Relaxed structures from a DFT study of an adlayer of AlF on Al-terminated γ-TiAl(110)

They can include metastable forms and reference structures, such as a clean host or a free molecule. Learned potentials proposed many of the starting structures, and made any amorphous part.

A slab (Al49FTi36), relaxed in rev-vdW-DF2 with the first 48 atoms held:
86
Lattice="12.1905 0 0 -4.0635 11.2331 0 0 0 27.5" pbc="T T F"
Al 0 1.404 6
Al 4.064 1.404 6
Al 8.127 1.404 6
Al 0 4.212 6
Al 4.064 4.212 6
Al 8.127 4.212 6
Al 0 7.021 6
Al 4.064 7.021 6
Al 8.127 7.021 6
Al 0 9.829 6
Al 4.064 9.829 6
Al 8.127 9.829 6
Ti 2.032 0 7.404
Ti 6.095 0 7.404
Ti 10.159 0 7.404
Ti 2.032 2.808 7.404
Ti 6.095 2.808 7.404
Ti 10.159 2.808 7.404
Ti -2.032 5.617 7.404
Ti 2.032 5.617 7.404
Ti 6.095 5.617 7.404
Ti -2.032 8.425 7.404
Ti 2.032 8.425 7.404
Ti 6.095 8.425 7.404
Al 0 1.404 8.808
Al 4.064 1.404 8.808
Al 8.127 1.404 8.808
Al 0 4.212 8.808
Al 4.064 4.212 8.808
Al 8.127 4.212 8.808
Al 0 7.021 8.808
Al 4.064 7.021 8.808
Al 8.127 7.021 8.808
Al 0 9.829 8.808
Al 4.064 9.829 8.808
Al 8.127 9.829 8.808
Ti 2.032 0 10.212
Ti 6.095 0 10.212
Ti 10.159 0 10.212
Ti 2.032 2.808 10.212
Ti 6.095 2.808 10.212
Ti 10.159 2.808 10.212
Ti -2.032 5.617 10.212
Ti 2.032 5.617 10.212
Ti 6.095 5.617 10.212
Ti -2.032 8.425 10.212
Ti 2.032 8.425 10.212
Ti 6.095 8.425 10.212
Al 0.006 1.425 11.628
Al 4.063 1.399 11.643
Al 8.121 1.389 11.642
Al 0.005 4.228 11.642
Al 4.064 4.218 11.643
Al 8.121 4.192 11.628
Al -0.005 7.022 11.64
Al 4.071 7.024 11.639
Al 8.125 7.006 11.61
Al -0.008 9.826 11.638
Al 4.068 9.827 11.639
Al 8.13 9.844 11.61
Ti 2 0.016 13.033
Ti 10.204 0.011 13.037
Ti 10.158 2.808 13.043
Ti 6.129 5.601 13.033
Ti 10.113 5.605 13.037
Ti -2.11 8.423 13.012
Ti 2.031 8.424 13.017
Ti 6.174 8.427 13.012
Ti 2.037 2.841 13.056
Ti 6.09 2.776 13.055
Ti 2.045 5.656 13.094
Ti 2.018 11.194 13.093
Al 4.193 9.825 14.349
Al 0.007 1.432 14.366
Al 4.038 1.395 14.376
Al 8.145 1.381 14.367
Al -0.018 4.235 14.367
Al 4.09 4.222 14.375
Al 8.12 4.185 14.366
Al -0.131 7.024 14.35
Al 4.2 7.028 14.353
Al 8.122 7.007 14.362
Al -0.135 9.822 14.352
Al 8.132 9.844 14.362
Al 2.032 8.42 15.553
F 2.033 8.417 17.224

A slab (Al51F3Ti36), relaxed in rev-vdW-DF2 with the first 48 atoms held:
90
Lattice="12.1905 0 0 -4.0635 11.2331 0 0 0 27.5" pbc="T T F"
Al 0 1.404 6
Al 4.064 1.404 6
Al 8.127 1.404 6
Al 0 4.212 6
Al 4.064 4.212 6
Al 8.127 4.212 6
Al 0 7.021 6
Al 4.064 7.021 6
Al 8.127 7.021 6
Al 0 9.829 6
Al 4.064 9.829 6
Al 8.127 9.829 6
Ti 2.032 0 7.404
Ti 6.095 0 7.404
Ti 10.159 0 7.404
Ti 2.032 2.808 7.404
Ti 6.095 2.808 7.404
Ti 10.159 2.808 7.404
Ti -2.032 5.617 7.404
Ti 2.032 5.617 7.404
Ti 6.095 5.617 7.404
Ti -2.032 8.425 7.404
Ti 2.032 8.425 7.404
Ti 6.095 8.425 7.404
Al 0 1.404 8.808
Al 4.064 1.404 8.808
Al 8.127 1.404 8.808
Al 0 4.212 8.808
Al 4.064 4.212 8.808
Al 8.127 4.212 8.808
Al 0 7.021 8.808
Al 4.064 7.021 8.808
Al 8.127 7.021 8.808
Al 0 9.829 8.808
Al 4.064 9.829 8.808
Al 8.127 9.829 8.808
Ti 2.032 0 10.212
Ti 6.095 0 10.212
Ti 10.159 0 10.212
Ti 2.032 2.808 10.212
Ti 6.095 2.808 10.212
Ti 10.159 2.808 10.212
Ti -2.032 5.617 10.212
Ti 2.032 5.617 10.212
Ti 6.095 5.617 10.212
Ti -2.032 8.425 10.212
Ti 2.032 8.425 10.212
Ti 6.095 8.425 10.212
Al -0.001 1.403 11.621
Al 4.062 1.402 11.621
Al 8.126 1.403 11.621
Al -0.001 4.212 11.633
Al 4.063 4.212 11.633
Al 8.126 4.212 11.633
Al 0.001 7.022 11.633
Al 4.065 7.022 11.633
Al 8.128 7.022 11.633
Al 0.001 9.831 11.622
Al 4.065 9.832 11.621
Al 8.128 9.831 11.622
Ti 2.032 0 13.02
Ti 6.095 0.001 13.02
Ti 10.159 0.002 13.02
Ti 2.031 2.812 13.043
Ti 6.093 2.812 13.044
Ti 10.158 2.812 13.046
Ti -2.032 5.617 13.047
Ti 2.033 5.618 13.047
Ti 6.095 5.617 13.046
Ti -2.032 8.423 13.046
Ti 2.035 8.423 13.045
Ti 6.096 8.423 13.043
Al 0.001 1.44 14.312
Al 4.062 1.439 14.313
Al 8.125 1.441 14.312
Al 0.002 9.795 14.314
Al 4.066 9.797 14.314
Al 8.126 9.796 14.314
Al 0 4.222 14.36
Al 4.062 4.221 14.36
Al 8.125 4.221 14.36
Al 0.002 7.014 14.36
Al 4.065 7.014 14.36
Al 8.127 7.013 14.36
Al 6.095 0.003 15.585
Al 10.159 0.014 15.585
Al -2.032 11.231 15.585
F 2.031 0.004 17.249
F 6.094 0.009 17.249
F 10.158 0.021 17.249

A slab (Al51F3Ti36), relaxed in rev-vdW-DF2 with the first 48 atoms held:
90
Lattice="12.1905 0 0 -4.0635 11.2331 0 0 0 27.5" pbc="T T F"
Al 0 1.404 6
Al 4.064 1.404 6
Al 8.127 1.404 6
Al 0 4.212 6
Al 4.064 4.212 6
Al 8.127 4.212 6
Al 0 7.021 6
Al 4.064 7.021 6
Al 8.127 7.021 6
Al 0 9.829 6
Al 4.064 9.829 6
Al 8.127 9.829 6
Ti 2.032 0 7.404
Ti 6.095 0 7.404
Ti 10.159 0 7.404
Ti 2.032 2.808 7.404
Ti 6.095 2.808 7.404
Ti 10.159 2.808 7.404
Ti -2.032 5.617 7.404
Ti 2.032 5.617 7.404
Ti 6.095 5.617 7.404
Ti -2.032 8.425 7.404
Ti 2.032 8.425 7.404
Ti 6.095 8.425 7.404
Al 0 1.404 8.808
Al 4.064 1.404 8.808
Al 8.127 1.404 8.808
Al 0 4.212 8.808
Al 4.064 4.212 8.808
Al 8.127 4.212 8.808
Al 0 7.021 8.808
Al 4.064 7.021 8.808
Al 8.127 7.021 8.808
Al 0 9.829 8.808
Al 4.064 9.829 8.808
Al 8.127 9.829 8.808
Ti 2.032 0 10.212
Ti 6.095 0 10.212
Ti 10.159 0 10.212
Ti 2.032 2.808 10.212
Ti 6.095 2.808 10.212
Ti 10.159 2.808 10.212
Ti -2.032 5.617 10.212
Ti 2.032 5.617 10.212
Ti 6.095 5.617 10.212
Ti -2.032 8.425 10.212
Ti 2.032 8.425 10.212
Ti 6.095 8.425 10.212
Al 0.009 1.43 11.625
Al 4.06 1.364 11.62
Al 8.121 1.409 11.643
Al 0.005 4.237 11.647
Al 4.065 4.205 11.6
Al 8.123 4.206 11.642
Al 4.074 7.035 11.6
Al 8.122 6.996 11.623
Al -0.008 9.798 11.64
Al 8.123 9.838 11.613
Al 4.072 9.86 11.622
Al -0.004 7.019 11.65
Ti 2.109 2.808 13.012
Ti 6.005 2.763 13.021
Ti 10.173 2.84 13.018
Ti 2.137 5.636 13.028
Ti 6.034 5.598 13.005
Ti -2.124 8.39 13.031
Ti 2.118 8.432 13.025
Ti 6.1 8.456 12.969
Ti -2.069 11.217 13.024
Ti 10.212 0.065 13.052
Ti 2.011 11.192 13.099
Ti 10.118 5.608 13.167
Al 8.053 1.42 14.341
Al 0.168 4.233 14.342
Al 7.943 4.195 14.349
Al 0.095 6.985 14.321
Al 4.175 7.049 14.342
Al 7.933 6.989 14.342
Al -0.092 9.816 14.323
Al 4.217 9.888 14.334
Al 0.104 1.441 14.352
Al 4.028 1.364 14.362
Al 4.077 4.206 14.365
Al 8.052 9.837 14.351
Al 10.159 3.009 15.55
Al -2.065 8.08 15.567
Al 2.069 8.685 15.564
F 10.168 3 17.216
F -2.132 8.086 17.231
F 2.133 8.706 17.229

A slab (Al51F3Ti36), relaxed in rev-vdW-DF2 with the first 48 atoms held:
90
Lattice="12.1905 0 0 -4.0635 11.2331 0 0 0 27.5" pbc="T T F"
Al 0 1.404 6
Al 4.064 1.404 6
Al 8.127 1.404 6
Al 0 4.212 6
Al 4.064 4.212 6
Al 8.127 4.212 6
Al 0 7.021 6
Al 4.064 7.021 6
Al 8.127 7.021 6
Al 0 9.829 6
Al 4.064 9.829 6
Al 8.127 9.829 6
Ti 2.032 0 7.404
Ti 6.095 0 7.404
Ti 10.159 0 7.404
Ti 2.032 2.808 7.404
Ti 6.095 2.808 7.404
Ti 10.159 2.808 7.404
Ti -2.032 5.617 7.404
Ti 2.032 5.617 7.404
Ti 6.095 5.617 7.404
Ti -2.032 8.425 7.404
Ti 2.032 8.425 7.404
Ti 6.095 8.425 7.404
Al 0 1.404 8.808
Al 4.064 1.404 8.808
Al 8.127 1.404 8.808
Al 0 4.212 8.808
Al 4.064 4.212 8.808
Al 8.127 4.212 8.808
Al 0 7.021 8.808
Al 4.064 7.021 8.808
Al 8.127 7.021 8.808
Al 0 9.829 8.808
Al 4.064 9.829 8.808
Al 8.127 9.829 8.808
Ti 2.032 0 10.212
Ti 6.095 0 10.212
Ti 10.159 0 10.212
Ti 2.032 2.808 10.212
Ti 6.095 2.808 10.212
Ti 10.159 2.808 10.212
Ti -2.032 5.617 10.212
Ti 2.032 5.617 10.212
Ti 6.095 5.617 10.212
Ti -2.032 8.425 10.212
Ti 2.032 8.425 10.212
Ti 6.095 8.425 10.212
Al -0.005 1.38 11.647
Al 4.068 1.411 11.642
Al 8.126 1.412 11.6
Al -0.009 4.187 11.625
Al 4.069 4.207 11.643
Al 8.131 4.253 11.62
Al 0.004 7.011 11.613
Al 4.055 6.99 11.622
Al 8.135 7.052 11.64
Al 4.053 9.815 11.6
Al 0.005 9.853 11.623
Al 8.131 9.83 11.65
Ti 6.157 0.019 13.005
Ti 2.017 2.777 13.018
Ti 10.082 2.808 13.012
Ti 6.186 2.854 13.021
Ti -1.995 5.633 13.024
Ti 2.027 8.393 12.968
Ti 6.009 8.417 13.025
Ti -1.94 8.46 13.03
Ti 5.99 11.214 13.029
Ti 1.979 5.551 13.052
Ti 6.116 5.657 13.098
Ti 2.073 0.009 13.168
Al -0.168 1.384 14.342
Al 4.247 1.422 14.349
Al 4.137 4.196 14.34
Al 3.911 6.962 14.334
Al 8.218 7.034 14.323
Al 3.951 9.801 14.342
Al 0.195 9.861 14.342
Al 8.032 9.865 14.321
Al 8.113 1.41 14.365
Al -0.104 4.176 14.352
Al 8.163 4.253 14.362
Al 0.075 7.013 14.351
Al 2.031 2.608 15.55
Al 6.058 8.169 15.564
Al -1.999 8.769 15.567
F 2.021 2.621 17.216
F 5.993 8.146 17.229
F -1.93 8.767 17.231

A slab (Al54F6Ti36), relaxed in rev-vdW-DF2 with the first 48 atoms held:
96
Lattice="12.1905 0 0 -4.0635 11.2331 0 0 0 27.5" pbc="T T F"
Al 0 1.404 6
Al 4.064 1.404 6
Al 8.127 1.404 6
Al 0 4.212 6
Al 4.064 4.212 6
Al 8.127 4.212 6
Al 0 7.021 6
Al 4.064 7.021 6
Al 8.127 7.021 6
Al 0 9.829 6
Al 4.064 9.829 6
Al 8.127 9.829 6
Ti 2.032 0 7.404
Ti 6.095 0 7.404
Ti 10.159 0 7.404
Ti 2.032 2.808 7.404
Ti 6.095 2.808 7.404
Ti 10.159 2.808 7.404
Ti -2.032 5.617 7.404
Ti 2.032 5.617 7.404
Ti 6.095 5.617 7.404
Ti -2.032 8.425 7.404
Ti 2.032 8.425 7.404
Ti 6.095 8.425 7.404
Al 0 1.404 8.808
Al 4.064 1.404 8.808
Al 8.127 1.404 8.808
Al 0 4.212 8.808
Al 4.064 4.212 8.808
Al 8.127 4.212 8.808
Al 0 7.021 8.808
Al 4.064 7.021 8.808
Al 8.127 7.021 8.808
Al 0 9.829 8.808
Al 4.064 9.829 8.808
Al 8.127 9.829 8.808
Ti 2.032 0 10.212
Ti 6.095 0 10.212
Ti 10.159 0 10.212
Ti 2.032 2.808 10.212
Ti 6.095 2.808 10.212
Ti 10.159 2.808 10.212
Ti -2.032 5.617 10.212
Ti 2.032 5.617 10.212
Ti 6.095 5.617 10.212
Ti -2.032 8.425 10.212
Ti 2.032 8.425 10.212
Ti 6.095 8.425 10.212
Al 0.004 1.394 11.607
Al 4.068 1.405 11.617
Al 8.127 1.425 11.622
Al 0.001 4.213 11.605
Al 4.062 4.212 11.605
Al 8.127 4.212 11.645
Al -0.005 7.019 11.617
Al 4.06 7.03 11.607
Al 8.127 7 11.622
Al 0 9.829 11.619
Al 4.061 9.847 11.631
Al 8.129 9.811 11.631
Ti 6.052 0.018 13.041
Ti 2.04 2.791 12.985
Ti 10.225 2.806 13.042
Ti 2.023 5.634 12.985
Ti 6.029 5.618 13.042
Ti -1.989 8.407 13.041
Ti 6.07 8.426 12.997
Ti 2.004 8.456 13.03
Ti -2.004 11.202 13.03
Ti 6.12 11.232 12.997
Ti 6.023 2.808 13.129
Ti -1.96 5.616 13.129
Al 0.114 1.375 14.313
Al 3.962 1.387 14.348
Al 8.136 1.385 14.27
Al 0.142 4.206 14.315
Al 3.921 4.219 14.315
Al 8.127 4.212 14.313
Al 0.102 7.037 14.348
Al 3.95 7.05 14.313
Al 8.118 7.039 14.271
Al 0 9.829 14.355
Al 4.005 9.838 14.409
Al 8.185 9.821 14.409
Al 10.209 2.808 15.642
Al 6.045 5.617 15.642
Al 6.081 2.626 15.789
Al -2.018 5.799 15.789
Al 6.086 8.58 15.776
Al 6.104 11.079 15.776
F 10.204 1.429 16.846
F 10.286 4.171 16.821
F 5.968 4.253 16.821
F 6.05 6.995 16.846
F 6.234 1.622 17.123
F -2.173 6.802 17.123

A slab (Al54F6Ti36), relaxed in rev-vdW-DF2 with the first 48 atoms held:
96
Lattice="12.1905 0 0 -4.0635 11.2331 0 0 0 27.5" pbc="T T F"
Al 0 1.404 6
Al 4.064 1.404 6
Al 8.127 1.404 6
Al 0 4.212 6
Al 4.064 4.212 6
Al 8.127 4.212 6
Al 0 7.021 6
Al 4.064 7.021 6
Al 8.127 7.021 6
Al 0 9.829 6
Al 4.064 9.829 6
Al 8.127 9.829 6
Ti 2.032 0 7.404
Ti 6.095 0 7.404
Ti 10.159 0 7.404
Ti 2.032 2.808 7.404
Ti 6.095 2.808 7.404
Ti 10.159 2.808 7.404
Ti -2.032 5.617 7.404
Ti 2.032 5.617 7.404
Ti 6.095 5.617 7.404
Ti -2.032 8.425 7.404
Ti 2.032 8.425 7.404
Ti 6.095 8.425 7.404
Al 0 1.404 8.808
Al 4.064 1.404 8.808
Al 8.127 1.404 8.808
Al 0 4.212 8.808
Al 4.064 4.212 8.808
Al 8.127 4.212 8.808
Al 0 7.021 8.808
Al 4.064 7.021 8.808
Al 8.127 7.021 8.808
Al 0 9.829 8.808
Al 4.064 9.829 8.808
Al 8.127 9.829 8.808
Ti 2.032 0 10.212
Ti 6.095 0 10.212
Ti 10.159 0 10.212
Ti 2.032 2.808 10.212
Ti 6.095 2.808 10.212
Ti 10.159 2.808 10.212
Ti -2.032 5.617 10.212
Ti 2.032 5.617 10.212
Ti 6.095 5.617 10.212
Ti -2.032 8.425 10.212
Ti 2.032 8.425 10.212
Ti 6.095 8.425 10.212
Al 0 1.383 11.622
Al 4.059 1.403 11.617
Al 8.123 1.414 11.607
Al 0.002 4.194 11.631
Al 4.064 4.212 11.619
Al 8.125 4.231 11.631
Al 0.004 7.011 11.607
Al 4.068 7.022 11.617
Al 8.127 7.041 11.622
Al 0.001 9.83 11.605
Al 4.062 9.828 11.605
Al 8.127 9.829 11.645
Ti 6.087 0.018 12.985
Ti 10.092 0.002 13.043
Ti 2.075 2.791 13.041
Ti 6.068 2.84 13.03
Ti 10.134 2.81 12.997
Ti -2.007 5.615 12.997
Ti 2.06 5.585 13.03
Ti 6.052 5.634 13.041
Ti -1.964 8.423 13.043
Ti 2.04 8.407 12.985
Ti 2.104 0 13.129
Ti 6.023 8.425 13.129
Al -0.01 1.423 14.269
Al 4.165 1.421 14.348
Al 8.014 1.433 14.313
Al 0.114 6.992 14.313
Al 3.962 7.004 14.348
Al 8.136 7.002 14.27
Al 0.142 9.823 14.315
Al 3.921 9.835 14.315
Al 8.127 9.829 14.313
Al 0.058 4.204 14.409
Al 4.063 4.212 14.355
Al 8.069 4.221 14.409
Al 10.109 0 15.642
Al -1.981 8.424 15.642
Al 2.042 0.181 15.788
Al 10.15 2.963 15.776
Al 10.168 5.462 15.776
Al 6.083 8.243 15.789
F 10.114 1.379 16.846
F -1.986 7.046 16.846
F -1.906 9.788 16.821
F 5.97 9.87 16.821
F 1.868 1.183 17.122
F 6.253 7.242 17.123

A slab (Al54F6Ti36), relaxed in rev-vdW-DF2 with the first 48 atoms held:
96
Lattice="12.1905 0 0 -4.0635 11.2331 0 0 0 27.5" pbc="T T F"
Al 0 1.404 6
Al 4.064 1.404 6
Al 8.127 1.404 6
Al 0 4.212 6
Al 4.064 4.212 6
Al 8.127 4.212 6
Al 0 7.021 6
Al 4.064 7.021 6
Al 8.127 7.021 6
Al 0 9.829 6
Al 4.064 9.829 6
Al 8.127 9.829 6
Ti 2.032 0 7.404
Ti 6.095 0 7.404
Ti 10.159 0 7.404
Ti 2.032 2.808 7.404
Ti 6.095 2.808 7.404
Ti 10.159 2.808 7.404
Ti -2.032 5.617 7.404
Ti 2.032 5.617 7.404
Ti 6.095 5.617 7.404
Ti -2.032 8.425 7.404
Ti 2.032 8.425 7.404
Ti 6.095 8.425 7.404
Al 0 1.404 8.808
Al 4.064 1.404 8.808
Al 8.127 1.404 8.808
Al 0 4.212 8.808
Al 4.064 4.212 8.808
Al 8.127 4.212 8.808
Al 0 7.021 8.808
Al 4.064 7.021 8.808
Al 8.127 7.021 8.808
Al 0 9.829 8.808
Al 4.064 9.829 8.808
Al 8.127 9.829 8.808
Ti 2.032 0 10.212
Ti 6.095 0 10.212
Ti 10.159 0 10.212
Ti 2.032 2.808 10.212
Ti 6.095 2.808 10.212
Ti 10.159 2.808 10.212
Ti -2.032 5.617 10.212
Ti 2.032 5.617 10.212
Ti 6.095 5.617 10.212
Ti -2.032 8.425 10.212
Ti 2.032 8.425 10.212
Ti 6.095 8.425 10.212
Al 0.004 1.387 11.62
Al 4.061 1.4 11.616
Al 8.124 1.415 11.607
Al 0.003 4.202 11.638
Al 4.065 4.209 11.617
Al 8.124 4.228 11.631
Al 0.006 7.007 11.616
Al 4.057 7.014 11.611
Al 8.123 7.037 11.645
Al 0.003 9.822 11.608
Al 4.056 9.835 11.592
Al 8.134 9.839 11.623
Ti 6.088 0.013 12.982
Ti 10.102 0.006 13.04
Ti 2.075 2.792 13.035
Ti 6.072 2.834 13.031
Ti 10.14 2.809 12.997
Ti -2.021 5.616 13.021
Ti -1.97 8.417 13.045
Ti 2.057 8.396 13.007
Ti 5.996 8.433 13.022
Ti 2.088 5.589 13.05
Ti 6.036 5.632 13.051
Ti -1.955 11.232 13.119
Al 0.003 1.423 14.274
Al 4.164 1.415 14.343
Al 8.022 1.424 14.316
Al 0.116 6.989 14.318
Al 0.137 9.814 14.318
Al 3.941 9.833 14.283
Al 8.136 9.841 14.284
Al 0.067 4.202 14.409
Al 4.067 4.193 14.355
Al 8.068 4.213 14.41
Al 8.099 7.014 14.352
Al 3.962 6.992 14.468
Al 6.031 8.266 15.621
Al -2.014 8.376 15.645
Al 6.069 11.174 15.653
Al 2.051 0.149 15.782
Al 10.158 2.914 15.781
Al 10.174 5.422 15.788
F 4.759 7.272 16.369
F -1.945 9.75 16.814
F 6.017 9.725 16.818
F 10.125 1.299 16.866
F -1.936 7.006 16.865
F 1.953 1.147 17.128

A slab (Al57F9Ti36), relaxed in rev-vdW-DF2 with the first 48 atoms held:
102
Lattice="12.1905 0 0 -4.0635 11.2331 0 0 0 27.5" pbc="T T F"
Al 0 1.404 6
Al 4.064 1.404 6
Al 8.127 1.404 6
Al 0 4.212 6
Al 4.064 4.212 6
Al 8.127 4.212 6
Al 0 7.021 6
Al 4.064 7.021 6
Al 8.127 7.021 6
Al 0 9.829 6
Al 4.064 9.829 6
Al 8.127 9.829 6
Ti 2.032 0 7.404
Ti 6.095 0 7.404
Ti 10.159 0 7.404
Ti 2.032 2.808 7.404
Ti 6.095 2.808 7.404
Ti 10.159 2.808 7.404
Ti -2.032 5.617 7.404
Ti 2.032 5.617 7.404
Ti 6.095 5.617 7.404
Ti -2.032 8.425 7.404
Ti 2.032 8.425 7.404
Ti 6.095 8.425 7.404
Al 0 1.404 8.808
Al 4.064 1.404 8.808
Al 8.127 1.404 8.808
Al 0 4.212 8.808
Al 4.064 4.212 8.808
Al 8.127 4.212 8.808
Al 0 7.021 8.808
Al 4.064 7.021 8.808
Al 8.127 7.021 8.808
Al 0 9.829 8.808
Al 4.064 9.829 8.808
Al 8.127 9.829 8.808
Ti 2.032 0 10.212
Ti 6.095 0 10.212
Ti 10.159 0 10.212
Ti 2.032 2.808 10.212
Ti 6.095 2.808 10.212
Ti 10.159 2.808 10.212
Ti -2.032 5.617 10.212
Ti 2.032 5.617 10.212
Ti 6.095 5.617 10.212
Ti -2.032 8.425 10.212
Ti 2.032 8.425 10.212
Ti 6.095 8.425 10.212
Al 0.007 1.391 11.61
Al 4.061 1.409 11.599
Al 8.127 1.408 11.59
Al 0 4.2 11.595
Al 4.064 4.217 11.601
Al 8.128 4.212 11.595
Al -0.002 7.015 11.59
Al 4.067 7.02 11.62
Al 8.124 7.035 11.61
Al -0.001 9.841 11.616
Al 4.064 9.812 11.623
Al 8.126 9.831 11.615
Ti 6.099 0.003 12.989
Ti 2.026 2.8 13.03
Ti 6.108 2.819 13.016
Ti 10.16 2.792 13.032
Ti 1.994 5.619 13.018
Ti 6.13 5.638 13.033
Ti 10.158 5.612 12.994
Ti -2.006 8.434 12.995
Ti 1.997 8.412 13.007
Ti 6.072 11.22 13.013
Ti -2.012 11.219 13.137
Ti 6.101 8.434 13.16
Al -0.005 1.377 14.288
Al 4.098 1.394 14.271
Al 8.111 1.39 14.261
Al -0.023 4.216 14.278
Al 4.065 4.222 14.267
Al 8.154 4.23 14.278
Al -0.092 7.021 14.291
Al 4.032 7.041 14.304
Al 8.246 7.034 14.315
Al 8.146 9.815 14.282
Al 0.036 9.811 14.388
Al 4.01 9.84 14.377
Al 2.047 2.788 15.643
Al 10.152 2.759 15.597
Al 6.083 5.692 15.642
Al 6.102 2.805 15.658
Al 2.031 5.668 15.658
Al 2.022 8.586 15.814
Al 6.094 8.655 15.832
Al -2.015 11.04 15.826
Al 2.028 11.093 15.817
F 2.09 1.445 16.844
F 2.01 4.225 16.838
F 6.121 4.25 16.834
F 6.122 1.462 16.891
F 1.905 6.999 16.897
F 6.151 7.02 16.854
F 6.155 9.69 17.145
F -2.186 10.021 17.143
F 10.136 2.821 17.265

A slab (Al57F9Ti36), relaxed in rev-vdW-DF2 with the first 48 atoms held:
102
Lattice="12.1905 0 0 -4.0635 11.2331 0 0 0 27.5" pbc="T T F"
Al 0 1.404 6
Al 4.064 1.404 6
Al 8.127 1.404 6
Al 0 4.212 6
Al 4.064 4.212 6
Al 8.127 4.212 6
Al 0 7.021 6
Al 4.064 7.021 6
Al 8.127 7.021 6
Al 0 9.829 6
Al 4.064 9.829 6
Al 8.127 9.829 6
Ti 2.032 0 7.404
Ti 6.095 0 7.404
Ti 10.159 0 7.404
Ti 2.032 2.808 7.404
Ti 6.095 2.808 7.404
Ti 10.159 2.808 7.404
Ti -2.032 5.617 7.404
Ti 2.032 5.617 7.404
Ti 6.095 5.617 7.404
Ti -2.032 8.425 7.404
Ti 2.032 8.425 7.404
Ti 6.095 8.425 7.404
Al 0 1.404 8.808
Al 4.064 1.404 8.808
Al 8.127 1.404 8.808
Al 0 4.212 8.808
Al 4.064 4.212 8.808
Al 8.127 4.212 8.808
Al 0 7.021 8.808
Al 4.064 7.021 8.808
Al 8.127 7.021 8.808
Al 0 9.829 8.808
Al 4.064 9.829 8.808
Al 8.127 9.829 8.808
Ti 2.032 0 10.212
Ti 6.095 0 10.212
Ti 10.159 0 10.212
Ti 2.032 2.808 10.212
Ti 6.095 2.808 10.212
Ti 10.159 2.808 10.212
Ti -2.032 5.617 10.212
Ti 2.032 5.617 10.212
Ti 6.095 5.617 10.212
Ti -2.032 8.425 10.212
Ti 2.032 8.425 10.212
Ti 6.095 8.425 10.212
Al -0.002 1.407 11.591
Al 4.066 1.383 11.604
Al 8.128 1.416 11.602
Al 0.002 4.219 11.597
Al 4.059 4.208 11.593
Al 8.131 4.221 11.63
Al 0.001 7.039 11.617
Al 4.059 7.029 11.597
Al 8.128 7.001 11.597
Al 0.005 9.834 11.615
Al 4.064 9.826 11.623
Al 8.12 9.828 11.608
Ti 10.167 0.015 12.991
Ti 2.032 2.789 12.989
Ti 6.057 2.818 13.023
Ti 10.2 2.838 13.027
Ti 2.025 5.632 12.977
Ti 6.051 5.606 13.041
Ti -2.061 8.427 13.007
Ti 6.103 8.402 13
Ti -1.982 5.634 13.127
Ti 2.052 8.429 13.141
Ti -2.072 11.222 13.058
Ti 2.065 11.23 13.059
Al 8.123 7.036 14.249
Al -0.003 1.422 14.27
Al 4.046 1.404 14.283
Al 8.159 1.411 14.264
Al 0.124 4.219 14.298
Al 3.941 4.208 14.296
Al 8.133 4.233 14.329
Al 0.017 7.029 14.312
Al 4.053 7.005 14.266
Al -0.023 9.826 14.277
Al 4.147 9.819 14.393
Al 8.07 9.826 14.387
Al 2.009 0.021 15.623
Al 6.11 2.825 15.656
Al 10.169 2.837 15.651
Al 6.081 5.659 15.67
Al 2.049 11.201 15.667
Al -2.048 5.804 15.795
Al 2.073 8.248 15.82
Al 6.11 8.605 15.836
Al 6.111 11.116 15.797
F 10.334 4.202 16.826
F 6.114 1.414 16.861
F 10.184 1.468 16.87
F 5.96 4.225 16.866
F 6.114 7.005 16.891
F 1.934 9.861 16.862
F -2.333 6.823 17.096
F 2.283 7.218 17.125
F 2.097 0.162 17.283
